Relaxed surfaces of Al10ScGa2NiMg (P4mm)

Miller indices refer to the conventional cell with roughly a = 4.1 Å, c = 14.8 Å. A slab's termination, or an adsorbate's site, needn't be the most stable one. Unless it was free, the lattice is the bulk crystal's, which may come from another functional.

A (001) slab (10 Al, 2 Ga, 1 Mg, 1 Ni and 1 Sc atoms), relaxed in r2SCAN with the first 6 atoms held:
15
Lattice="4.0764 0 0 0 4.0764 0 0 0 27.5683" pbc="T T F"
Al 2.038 0 11.302
Al 0 2.038 11.302
Sc 0 0 13.401
Ga 2.038 2.038 13.468
Al 2.038 0 15.435
Al 0 2.038 15.435
Al 2.038 0 7.348
Al 0 2.038 7.348
Al 0 0 9.32
Al 2.038 2.038 9.327
Ni 0 0 16.699
Al 2.038 0 18.11
Al 0 2.038 18.11
Ga 2.038 2.038 19.986
Mg 0 0 20.309
